Relaxed structures from a DFT study of an N vacancy near the interface of Si3N4 on Si(111)

They can include metastable forms and reference structures, such as a clean host or a free molecule. Learned potentials proposed many of the starting structures, and made any amorphous part.

A periodic cell (H25N82Si172, charge +1), relaxed in HSE06:
279
Lattice="11.5491 0 0 0 13.3358 0 -0.9832 0.6514 26.3475" pbc="T T T"
Si 1.598 3.365 0.483
Si 7.443 6.503 0.46
Si 11.137 6.679 0.518
Si 3.619 6.89 0.636
Si 1.776 10.076 0.634
Si 11.224 0.288 0.717
Si 5.283 3.583 0.698
Si 5.699 10.197 0.717
Si 3.484 0.16 0.76
Si 9.322 10.224 0.93
Si 9.35 3.368 0.984
Si 7.488 0.172 1.147
Si 1.632 5.659 1.205
Si 11.302 8.974 1.314
Si 7.481 8.839 1.395
Si 1.572 12.335 1.437
Si 3.481 2.363 1.549
Si 5.468 5.732 1.546
Si 3.698 9.081 1.483
Si 5.465 12.393 1.547
Si 7.266 2.464 1.606
Si 9.319 5.638 1.609
Si 11.324 2.384 1.71
Si 9.431 12.409 1.798
Si 1.679 5.678 3.687
Si 11.324 9.004 3.748
Si 3.643 9.041 3.838
Si 7.452 8.973 3.797
Si 1.63 12.368 3.827
Si 3.56 2.378 3.9
Si 7.394 2.41 3.943
Si 5.519 5.733 3.907
Si 9.356 5.699 3.945
Si 5.485 12.399 3.888
Si 11.312 2.37 4.021
Si 9.428 12.382 4.079
Si 1.696 7.894 4.549
Si 3.572 4.602 4.641
Si 9.396 7.937 4.633
Si 7.423 11.24 4.6
Si 3.57 11.265 4.611
Si 1.675 1.233 4.723
Si 5.487 1.279 4.704
Si 9.335 1.296 4.747
Si 7.424 4.61 4.726
Si 11.322 4.614 4.66
Si 5.532 7.942 4.687
Si 11.334 11.204 4.688
Si 1.696 7.9 6.941
Si -0.251 4.599 7.025
Si 3.591 4.59 7.027
Si 5.519 7.947 7.038
Si 9.38 7.933 6.994
Si -0.23 11.266 7.026
Si 3.59 11.27 6.956
Si 7.414 11.271 6.974
Si 1.681 1.259 7.075
Si 5.513 1.282 7.056
Si 9.34 1.276 7.096
Si 7.446 4.608 7.067
Si 1.691 10.137 7.72
Si 9.354 10.17 7.711
Si 1.657 3.496 7.848
Si -0.234 6.817 7.764
Si 3.606 6.799 7.806
Si 7.438 6.833 7.8
Si 5.498 10.18 7.798
Si -0.26 13.508 7.84
Si 3.611 13.465 7.798
Si 5.533 3.502 7.867
Si 9.362 3.489 7.87
Si 7.407 13.482 7.863
Si 1.689 10.175 10.042
Si 9.352 10.176 10.034
Si -0.231 6.811 10.111
Si 7.418 6.825 10.146
Si 3.631 13.462 10.133
Si 1.648 3.511 10.227
Si 9.348 3.471 10.247
Si 3.628 6.778 10.174
Si 5.495 10.185 10.162
Si -0.254 13.549 10.211
Si 5.57 3.505 10.253
Si 7.4 13.479 10.258
Si -0.253 9.072 10.713
Si 3.612 2.356 10.839
Si 3.558 9.019 10.832
Si 7.446 9.063 10.834
Si 9.357 5.732 10.874
Si 1.692 12.392 10.875
Si 9.373 12.365 10.879
Si 1.684 5.747 11.012
Si -0.277 2.437 11.123
Si 5.551 5.719 11.111
Si 5.471 12.359 11.11
Si 7.447 2.342 11.166
Si -0.28 9.083 13.001
Si 3.61 2.362 13.138
Si 3.473 9.047 13.144
Si 9.354 5.804 13.193
Si 7.399 9.087 13.151
Si 9.379 12.348 13.202
Si 1.668 12.46 13.211
Si 1.775 5.805 13.401
Si 5.396 12.325 13.547
Si 7.472 2.305 13.643
Si -0.294 2.573 13.559
Si 5.6 5.739 13.555
Si 9.363 8.046 13.873
Si -0.202 11.258 13.884
Si 1.673 1.373 14.035
Si 5.435 8.098 13.99
Si 7.446 11.254 14.011
Si 3.648 4.491 14.095
Si 1.525 8.065 14.069
Si -0.255 5.036 14.203
Si 3.382 11.127 14.16
Si 9.536 1.067 14.293
Si 5.322 1.221 14.34
Si 7.637 4.653 14.342
H 7.629 11.057 15.482
N 9.673 8.22 15.592
N 5.39 8.72 15.607
N 0.142 11.228 15.624
N 1.968 1.461 15.741
N 3.545 3.894 15.702
H 7.124 2.152 15.813
N -0.547 5.874 15.816
N 1.033 8.436 15.791
N 2.995 10.462 15.803
N 9.845 13.59 15.857
N 8.097 4.799 16.038
H 9.377 9.121 15.955
N 4.791 1.245 16.071
H 6.157 8.4 16.193
Si 3.354 2.254 16.311
Si -0.426 7.616 16.3
Si 1.324 10.112 16.308
H 1.538 0.8 16.39
Si 9.718 5.014 16.64
Si 4.302 9.589 16.605
H -0.285 3.192 16.673
Si -0.588 12.403 16.654
N 7.174 2.251 16.824
N 10.299 3.407 16.885
Si 8.77 13.382 17.2
Si 7.118 3.944 17.276
Si 4.04 4.397 17.293
N 7.051 13.026 17.27
Si 5.952 1.162 17.376
N 5.644 4.614 17.532
H 3.234 7.641 17.492
H 8.177 7.911 17.53
H 3.492 12.476 17.593
H 2 5.401 17.708
N 5.221 10.587 17.662
N 9.671 11.925 17.671
N 0.644 13.061 17.729
N 3.668 8.515 17.771
N 3.271 2.88 17.896
N 10.844 8.161 18.038
N 0.992 10.406 18.015
Si 6.619 11.517 18.025
N 2.938 5.519 18.071
H 0.291 0.549 18.206
N 9.563 5.83 18.151
Si 9.663 2.728 18.307
N 9.401 1.052 18.442
Si 9.271 7.456 18.379
N 7.855 10.377 18.528
N 3.205 12.171 18.517
N 8.194 3.625 18.658
Si 1.538 11.939 18.706
H 10.068 5.405 18.918
N 5.136 1.436 19.018
Si 0.086 9.343 19.021
Si 4.454 11.176 19.148
Si 9.246 11.229 19.138
H 0.155 3.53 19.2
Si 4.45 8.392 19.27
N 6.135 8.129 19.371
H 7.334 1.09 19.543
Si 3.777 2.56 19.454
N -0.586 2.899 19.472
N 5.888 12.073 19.47
Si 7.352 9.267 19.67
Si 3.114 5.564 19.774
Si 8.692 0.68 19.942
H 1.644 1.768 19.912
N 8.477 7.794 19.985
N 10.347 10.155 20.003
N 3.717 7.14 20.126
Si 7.821 4.202 20.186
N 4.127 9.83 20.231
Si 5.576 13.582 20.164
N 4.092 4.16 20.292
N 6.628 5.43 20.299
N 1.198 8.998 20.331
N 8.601 12.34 20.323
N 1.476 11.96 20.449
N 2.445 1.994 20.494
Si 6.84 7.03 20.469
N 1.576 6.099 20.626
Si 2.21 7.695 20.776
H 9.082 7.894 20.804
N 9.321 4.571 20.945
Si 10.361 3.165 21.033
N 9.164 1.828 21.16
N 6.803 3.263 21.243
Si 5.535 4.426 21.233
N 7.21 9.947 21.21
N 4.37 12.929 21.258
Si 1.341 10.478 21.365
N 6.551 0.672 21.56
Si 2.754 12.515 21.606
Si 7.757 11.555 21.712
N 0.375 3.914 21.841
Si 10.194 10.061 21.771
Si 7.604 1.966 21.972
Si 0.737 5.56 21.992
Si 3.8 9.712 21.969
N 6.528 7.366 22.143
Si 2.064 1.971 22.202
N 2.77 8.274 22.329
N 2.719 10.931 22.324
Si 9.47 5.077 22.537
Si 6.599 8.988 22.53
N 0.149 10.273 22.522
N -0.749 6.214 22.622
N 9.139 11.156 22.6
Si 5.486 13.139 22.561
N 9.561 8.668 22.737
N 2.435 13.688 22.752
N 5.228 4.999 22.882
N 5.073 9.582 23.031
N 6.548 11.907 23.002
N 0.571 1.857 23.18
N 3.306 2.708 23.265
N 8.11 5.571 23.331
N 9.912 3.581 23.357
N 1.817 5.88 23.377
Si 6.495 6.127 23.393
Si 0.038 3.436 23.475
N 7.789 1.899 23.671
Si 2.44 7.393 23.686
Si 10.511 7.542 23.703
Si 8.878 9.912 23.779
Si 3.296 1.084 24.018
Si 4.382 3.878 23.987
N 4.952 13.898 24.004
N 7.264 9.537 24.07
Si 5.945 10.672 24.057
H 1.712 5.284 24.199
Si 0.097 9.706 24.159
Si 6.336 1.521 24.561
Si 9.099 2.663 24.58
Si 0.587 1.684 24.893
N 5.561 2.971 24.873
N 10.126 10.089 24.917
H 2.027 10.815 24.914
Si 8.385 5.724 25.02
N 0.631 3.499 25.121
H 3.63 8.576 25.122
H 6.231 3.643 25.241
N 6.76 6.461 25.16
N 9.723 6.898 25.171
N 3.009 7.773 25.206
H 4.875 12.222 25.2
N 10.35 1.477 25.345
H 3.733 5.733 25.328
N 1.127 10.5 25.254
H 10.158 11.013 25.328
N 2.157 0.985 25.372
N 3.887 4.738 25.391
N 5.039 11.229 25.369
N 8.559 4.045 25.582
H 7.662 13.332 25.596
H 8.16 11.257 25.836
N 7.061 0.765 25.86

A periodic cell (H25N82Si172, charge +1), relaxed in HSE06:
279
Lattice="11.5491 0 0 0 13.3358 0 -0.9832 0.6514 26.3475" pbc="T T T"
Si 1.613 3.379 0.497
Si 7.435 6.512 0.451
Si 11.141 6.685 0.504
Si 3.558 6.92 0.605
Si 11.229 0.309 0.717
Si 5.284 3.603 0.691
Si 1.787 10.136 0.68
Si 5.702 10.206 0.719
Si 3.497 0.182 0.765
Si 9.337 10.232 0.943
Si 9.351 3.381 0.995
Si 7.496 0.184 1.143
Si 1.62 5.666 1.226
Si 7.486 8.848 1.392
Si 11.32 8.976 1.355
Si 5.435 5.766 1.508
Si 3.7 9.093 1.485
Si 1.577 12.381 1.466
Si 5.472 12.405 1.548
Si 3.492 2.381 1.563
Si 7.264 2.478 1.604
Si 9.312 5.655 1.597
Si 11.33 2.403 1.718
Si 9.441 12.425 1.798
Si 1.667 5.689 3.697
Si 7.453 8.987 3.796
Si 11.329 9.018 3.777
Si 3.642 9.06 3.84
Si 1.634 12.393 3.849
Si 3.564 2.394 3.91
Si 7.391 2.425 3.942
Si 9.357 5.715 3.937
Si 5.51 5.756 3.878
Si 5.489 12.414 3.889
Si 11.31 2.382 4.027
Si 9.428 12.396 4.08
Si 3.572 4.621 4.638
Si 1.702 7.904 4.56
Si 9.393 7.949 4.637
Si 3.574 11.281 4.617
Si 7.424 11.253 4.602
Si 1.677 1.256 4.737
Si 5.489 1.293 4.71
Si 9.332 1.309 4.75
Si 7.415 4.632 4.709
Si 11.315 4.626 4.666
Si 5.531 7.956 4.683
Si 11.336 11.226 4.698
Si 1.698 7.913 6.949
Si -0.256 4.61 7.029
Si 3.591 4.604 7.025
Si 9.379 7.944 6.998
Si 5.519 7.959 7.035
Si -0.231 11.278 7.036
Si 3.592 11.283 6.961
Si 7.414 11.282 6.976
Si 1.682 1.273 7.085
Si 5.514 1.293 7.06
Si 9.338 1.286 7.098
Si 7.442 4.623 7.055
Si 1.692 10.15 7.725
Si 9.352 10.181 7.715
Si -0.234 6.828 7.766
Si 3.608 6.811 7.808
Si 7.436 6.844 7.799
Si 5.499 10.19 7.8
Si -0.261 13.521 7.845
Si 3.612 13.477 7.803
Si 1.656 3.512 7.85
Si 5.532 3.516 7.864
Si 9.356 3.501 7.867
Si 7.406 13.492 7.867
Si 1.69 10.185 10.047
Si 9.349 10.183 10.038
Si -0.231 6.82 10.112
Si 7.416 6.834 10.145
Si 3.631 13.471 10.137
Si 1.647 3.521 10.228
Si 9.345 3.48 10.244
Si 3.629 6.788 10.176
Si 5.495 10.193 10.164
Si -0.254 13.557 10.215
Si 5.569 3.515 10.25
Si 7.399 13.486 10.26
Si -0.254 9.081 10.713
Si 3.612 2.366 10.839
Si 3.558 9.028 10.838
Si 7.443 9.07 10.84
Si 9.355 5.741 10.87
Si 1.693 12.401 10.88
Si 9.373 12.372 10.881
Si 1.684 5.757 11.012
Si -0.279 2.446 11.121
Si 5.55 5.727 11.112
Si 5.471 12.367 11.114
Si 7.444 2.35 11.164
Si -0.282 9.088 13.001
Si 3.608 2.368 13.137
Si 9.353 5.809 13.188
Si 3.474 9.052 13.15
Si 7.393 9.091 13.158
Si 9.379 12.353 13.202
Si 1.671 12.463 13.217
Si 1.775 5.811 13.4
Si 7.468 2.309 13.637
Si -0.296 2.578 13.557
Si 5.598 5.744 13.554
Si 5.396 12.329 13.551
Si 9.359 8.05 13.87
Si -0.202 11.262 13.883
Si 1.67 1.378 14.035
Si 5.431 8.1 14.004
Si 7.446 11.259 14.014
Si 3.647 4.494 14.095
Si 1.524 8.069 14.069
Si -0.256 5.04 14.197
Si 3.386 11.127 14.171
Si 9.533 1.072 14.291
Si 5.318 1.225 14.34
Si 7.636 4.655 14.333
H 7.629 11.063 15.485
N 9.67 8.222 15.589
N 5.377 8.701 15.629
N 0.142 11.231 15.622
N 1.963 1.468 15.742
N 3.543 3.897 15.702
H 7.122 2.129 15.8
N -0.548 5.876 15.811
N 1.03 8.439 15.79
N 2.998 10.46 15.814
N 9.839 13.591 15.853
N 8.098 4.795 16.027
H 9.372 9.12 15.954
N 4.787 1.25 16.073
H 6.131 8.36 16.218
Si 3.35 2.259 16.312
Si -0.429 7.618 16.296
Si 1.323 10.115 16.308
H 1.538 0.8 16.387
Si 9.719 5.011 16.631
Si 4.296 9.578 16.629
H -0.285 3.191 16.662
Si -0.591 12.406 16.652
N 7.181 2.234 16.811
N 10.296 3.401 16.863
Si 8.759 13.378 17.195
Si 7.123 3.931 17.258
Si 4.048 4.399 17.289
N 7.04 13.017 17.278
Si 5.949 1.158 17.376
N 5.653 4.599 17.522
H 3.24 7.63 17.521
H 8.17 7.901 17.524
H 3.515 12.441 17.585
H 2.031 5.465 17.689
N 5.215 10.574 17.688
N 9.664 11.919 17.66
N 0.643 13.062 17.726
N 3.66 8.512 17.802
N 3.27 2.886 17.898
N 10.837 8.164 18.032
N 0.992 10.411 18.012
Si 6.61 11.51 18.039
N 2.97 5.542 18.061
N 9.563 5.824 18.144
H 0.3 0.557 18.2
Si 9.662 2.717 18.286
N 9.397 1.044 18.436
Si 9.268 7.45 18.371
N 7.85 10.369 18.53
N 3.216 12.167 18.515
N 8.193 3.612 18.639
Si 1.549 11.945 18.698
H 10.069 5.397 18.91
N 5.142 1.438 19.021
Si 0.084 9.346 19.013
Si 9.24 11.227 19.128
H 0.159 3.519 19.163
Si 4.45 11.167 19.177
Si 4.439 8.392 19.306
N -0.581 2.889 19.439
N 6.128 8.124 19.384
H 7.341 1.088 19.549
Si 3.779 2.564 19.455
N 5.889 12.065 19.49
Si 7.35 9.26 19.674
Si 3.108 5.581 19.767
Si 8.7 0.673 19.942
H 1.643 1.783 19.923
N 8.478 7.786 19.978
N 10.347 10.165 19.993
Si 7.805 4.176 20.167
N 3.713 7.145 20.18
Si 5.59 13.585 20.17
N 4.085 4.168 20.287
N 6.628 5.419 20.296
N 1.182 9.002 20.328
N 4.116 9.825 20.272
N 8.603 12.332 20.319
N 1.503 11.969 20.44
N 2.453 1.993 20.499
Si 6.843 7.019 20.468
N 1.548 6.104 20.558
Si 2.192 7.695 20.817
H 9.097 7.877 20.787
N 9.298 4.522 20.932
Si 10.382 3.153 21.004
N 9.184 1.815 21.161
N 6.79 3.239 21.228
Si 5.531 4.418 21.228
N 7.219 9.938 21.216
Si 1.38 10.482 21.337
N 4.377 12.96 21.267
N 6.583 0.651 21.57
Si 2.768 12.527 21.613
Si 7.747 11.558 21.709
N 0.34 3.924 21.8
Si 10.204 10.103 21.751
Si 0.657 5.578 21.9
Si 7.622 1.963 21.971
Si 3.762 9.671 22.026
N 6.545 7.359 22.142
Si 2.087 1.973 22.209
N 2.73 10.949 22.337
N 2.655 8.298 22.385
Si 9.441 5.044 22.514
N 10.704 6.245 22.477
Si 6.595 8.98 22.53
N 0.161 10.368 22.493
N 9.137 11.167 22.601
Si 5.496 13.143 22.571
N 9.635 8.703 22.736
N 2.436 13.69 22.767
N 5.226 4.99 22.876
N 6.535 11.888 23.002
N 5.069 9.548 23.058
N 0.609 1.924 23.188
N 3.342 2.708 23.258
N 8.094 5.544 23.327
N 9.957 3.63 23.405
H 2.48 5.489 23.373
N 1.571 5.942 23.35
Si 6.487 6.123 23.394
Si 0.1 3.521 23.495
Si 10.472 7.484 23.629
N 7.817 1.919 23.67
Si 1.864 7.606 23.75
Si 8.901 9.917 23.775
Si 3.309 1.088 24.028
Si 4.417 3.864 23.998
N 4.972 13.913 24.011
N 7.288 9.532 24.063
Si 0.183 9.92 24.126
Si 5.946 10.655 24.063
Si 6.365 1.532 24.562
Si 9.133 2.68 24.587
Si 0.6 1.715 24.898
N 5.601 2.984 24.892
N 10.193 10.015 24.882
Si 8.393 5.715 25.01
H 3.585 8.341 24.985
H 2.071 10.98 24.98
N 9.754 6.897 25.134
N 0.645 3.494 25.16
H 6.281 3.656 25.24
N 6.776 6.472 25.156
N 2.783 7.745 25.183
H 4.941 12.241 25.215
N 10.361 1.482 25.345
H 3.471 5.642 25.312
N 1.152 10.671 25.271
N 2.169 0.994 25.378
N 3.904 4.731 25.378
N 5.058 11.239 25.374
H 10.169 10.779 25.543
N 8.562 4.051 25.595
H 7.695 13.342 25.602
H 8.234 11.235 25.832
N 7.079 0.764 25.86

A periodic cell (H25N82Si172, net moment 1 μB), relaxed in HSE06:
279
Lattice="11.5491 0 0 0 13.3358 0 -0.9832 0.6514 26.3475" pbc="T T T"
Si 1.597 3.377 0.476
Si 7.426 6.501 0.452
Si 11.118 6.67 0.49
Si 3.629 6.934 0.608
Si 1.776 10.114 0.643
Si 3.476 0.171 0.746
Si 11.217 0.299 0.712
Si 5.262 3.611 0.668
Si 5.703 10.21 0.709
Si 9.35 10.228 0.894
Si 9.338 3.364 0.984
Si 7.478 0.188 1.141
Si 1.64 5.683 1.176
Si 11.314 8.97 1.29
Si 7.492 8.852 1.368
Si 1.564 12.358 1.449
Si 3.481 2.373 1.538
Si 5.448 5.751 1.543
Si 3.696 9.108 1.486
Si 5.459 12.404 1.539
Si 7.246 2.481 1.596
Si 9.31 5.639 1.597
Si 11.32 2.396 1.703
Si 9.425 12.413 1.777
Si 1.674 5.691 3.663
Si 11.323 9.01 3.731
Si 7.457 8.982 3.776
Si 3.644 9.057 3.834
Si 1.628 12.386 3.832
Si 3.558 2.388 3.89
Si 7.386 2.42 3.934
Si 5.518 5.741 3.899
Si 9.35 5.705 3.933
Si 5.481 12.409 3.88
Si 11.308 2.38 4.013
Si 9.425 12.388 4.061
Si 1.696 7.904 4.537
Si 3.567 4.614 4.628
Si 11.319 4.626 4.647
Si 9.397 7.944 4.622
Si 7.421 11.247 4.588
Si 3.568 11.277 4.612
Si 1.673 1.248 4.723
Si 5.483 1.287 4.699
Si 9.331 1.302 4.734
Si 7.42 4.618 4.722
Si 5.535 7.952 4.675
Si 11.332 11.211 4.677
Si 1.696 7.906 6.93
Si 5.512 1.288 7.05
Si -0.252 4.606 7.014
Si 3.588 4.597 7.016
Si 9.38 7.938 6.984
Si 5.522 7.954 7.027
Si -0.232 11.272 7.016
Si 3.591 11.279 6.954
Si 7.413 11.276 6.964
Si 1.68 1.269 7.073
Si 9.339 1.281 7.084
Si 7.445 4.613 7.062
Si 1.69 10.143 7.712
Si 9.353 10.175 7.705
Si 1.655 3.506 7.845
Si -0.234 6.824 7.757
Si 3.607 6.806 7.797
Si 7.439 6.839 7.795
Si 5.498 10.185 7.792
Si -0.261 13.513 7.833
Si 3.61 13.473 7.797
Si 5.53 3.509 7.861
Si 9.363 3.494 7.863
Si 7.406 13.487 7.857
Si 1.69 10.178 10.035
Si 9.353 10.18 10.027
Si -0.23 6.814 10.105
Si 7.42 6.827 10.141
Si 3.631 13.466 10.13
Si 1.647 3.515 10.224
Si 5.571 3.508 10.247
Si 9.35 3.473 10.24
Si 3.63 6.78 10.166
Si 5.497 10.188 10.156
Si -0.253 13.552 10.206
Si 7.401 13.482 10.252
Si -0.252 9.076 10.709
Si 3.612 2.36 10.837
Si 3.559 9.021 10.828
Si 7.448 9.066 10.83
Si 9.359 5.734 10.87
Si 1.693 12.393 10.87
Si 9.375 12.368 10.878
Si 1.685 5.752 11.009
Si -0.276 2.439 11.123
Si 5.553 5.722 11.108
Si 5.473 12.361 11.106
Si 7.448 2.344 11.162
Si -0.277 9.084 12.997
Si 3.613 2.362 13.134
Si 3.475 9.045 13.141
Si 7.403 9.086 13.146
Si 9.358 5.804 13.19
Si 9.383 12.349 13.202
Si 1.671 12.457 13.207
Si 1.775 5.805 13.399
Si 5.399 12.324 13.542
Si 7.475 2.303 13.64
Si -0.292 2.573 13.561
Si 5.602 5.737 13.553
Si 9.367 8.046 13.869
Si -0.199 11.258 13.884
Si 1.676 1.37 14.031
Si 5.439 8.097 13.987
Si 7.449 11.253 14.008
Si 3.648 4.489 14.094
Si 1.526 8.064 14.068
Si -0.255 5.035 14.207
Si 3.386 11.123 14.16
Si 9.542 1.063 14.301
Si 5.325 1.219 14.336
Si 7.643 4.65 14.341
H 7.632 11.055 15.477
N 9.678 8.219 15.586
N 5.398 8.72 15.601
N 0.148 11.226 15.621
N 1.975 1.45 15.735
N 3.54 3.89 15.697
H 7.122 2.137 15.805
N -0.547 5.87 15.817
N 1.034 8.433 15.785
N 3.001 10.456 15.799
N 9.854 13.584 15.861
N 8.105 4.789 16.032
H 9.372 9.112 15.957
N 4.796 1.241 16.063
H 6.162 8.397 16.187
Si 3.359 2.248 16.306
Si -0.425 7.614 16.305
Si 1.329 10.109 16.309
H 1.545 0.79 16.385
Si 4.313 9.586 16.609
H -0.272 3.194 16.697
Si 9.723 5.007 16.651
Si -0.578 12.396 16.664
N 7.176 2.241 16.815
N 10.308 3.402 16.899
Si 8.778 13.377 17.208
Si 7.118 3.934 17.265
Si 4.033 4.394 17.293
N 7.061 13.019 17.265
Si 5.955 1.152 17.376
N 5.643 4.606 17.508
H 3.24 7.64 17.5
H 8.193 7.909 17.534
H 3.5 12.46 17.592
H 1.99 5.385 17.706
N 5.233 10.587 17.655
N 9.681 11.921 17.68
N 0.658 13.054 17.731
N 3.685 8.512 17.772
N 3.272 2.871 17.887
N 10.85 8.154 18.033
N 0.992 10.401 18.007
Si 6.63 11.512 18.029
N 2.927 5.51 18.069
H 0.302 0.54 18.211
N 9.565 5.825 18.158
Si 9.668 2.723 18.323
N 9.408 1.047 18.449
Si 9.278 7.452 18.392
N 7.867 10.376 18.537
N 3.213 12.156 18.515
N 8.188 3.618 18.646
Si 1.548 11.924 18.714
H 10.024 5.381 18.944
N 5.134 1.429 19.01
Si 0.107 9.326 19.026
H 0.157 3.526 19.23
Si 4.467 11.167 19.154
Si 9.264 11.218 19.152
Si 4.461 8.388 19.278
Si 3.771 2.557 19.45
N 6.15 8.137 19.376
H 7.341 1.065 19.535
N -0.587 2.895 19.494
N 5.896 12.074 19.463
Si 7.369 9.27 19.688
Si 3.096 5.563 19.78
H 1.651 1.713 19.9
Si 8.698 0.669 19.952
N 8.486 7.786 19.992
N 10.363 10.139 20.006
N 3.741 7.12 20.115
Si 7.797 4.19 20.172
N 4.152 9.828 20.235
Si 5.573 13.576 20.162
N 4.083 4.15 20.275
N 6.617 5.43 20.294
N 1.237 8.976 20.301
N 8.627 12.331 20.343
N 2.436 1.996 20.479
Si 6.838 7.03 20.475
N 1.485 11.934 20.451
N 1.586 6.107 20.646
Si 2.259 7.691 20.815
H 9.085 7.885 20.818
N 9.29 4.54 20.933
Si 10.355 3.161 21.057
N 9.156 1.819 21.166
N 6.78 3.252 21.223
Si 5.517 4.423 21.222
N 7.253 9.953 21.227
N 4.374 12.918 21.258
Si 1.383 10.431 21.363
N 6.544 0.674 21.55
Si 2.757 12.503 21.609
Si 7.812 11.547 21.748
Si 10.224 10.035 21.785
N 0.386 3.952 21.858
Si 7.59 1.966 21.962
Si 0.704 5.623 22.019
Si 3.825 9.697 21.99
N 6.535 7.37 22.149
Si 2.047 1.982 22.189
N 2.821 8.294 22.325
N 2.747 10.934 22.327
Si 9.411 5.051 22.522
N 0.189 10.182 22.51
N 10.689 6.204 22.553
Si 6.647 8.991 22.553
N 9.2 11.157 22.635
Si 5.498 13.131 22.557
N 9.511 8.649 22.702
N 2.42 13.695 22.732
N 5.198 4.991 22.861
N 5.125 9.608 23.036
N 6.593 11.929 23.017
N 0.555 1.871 23.17
N 3.29 2.709 23.247
N 9.903 3.57 23.348
N 8.048 5.516 23.331
N 1.652 6.121 23.41
Si 6.449 6.12 23.386
Si 0.039 3.458 23.476
N 7.768 1.903 23.661
Si 10.402 7.487 23.664
Si 2.073 7.768 23.784
Si 8.948 9.896 23.807
Si 3.283 1.085 23.998
Si 4.346 3.891 23.975
N 4.943 13.9 23.991
Si 0.311 9.572 24.148
N 7.314 9.553 24.092
Si 5.989 10.685 24.067
H 1.485 5.577 24.252
Si 6.313 1.537 24.551
Si 9.086 2.649 24.57
Si 0.572 1.686 24.88
N 5.533 2.986 24.863
N 10.259 9.943 24.893
Si 8.33 5.686 25.016
H 2.084 10.845 25.017
N 0.612 3.495 25.126
H 3.903 8.215 25.087
H 6.208 3.659 25.22
N 6.716 6.445 25.156
N 9.657 6.858 25.164
N 3.032 7.708 25.225
H 4.911 12.246 25.198
N 10.337 1.47 25.338
H 3.545 5.71 25.277
N 1.135 10.604 25.276
H 10.335 10.862 25.312
N 2.147 0.99 25.36
N 3.854 4.747 25.371
N 5.083 11.256 25.377
N 8.535 4.018 25.583
H 7.641 13.352 25.582
H 8.255 11.258 25.792
N 7.045 0.786 25.853
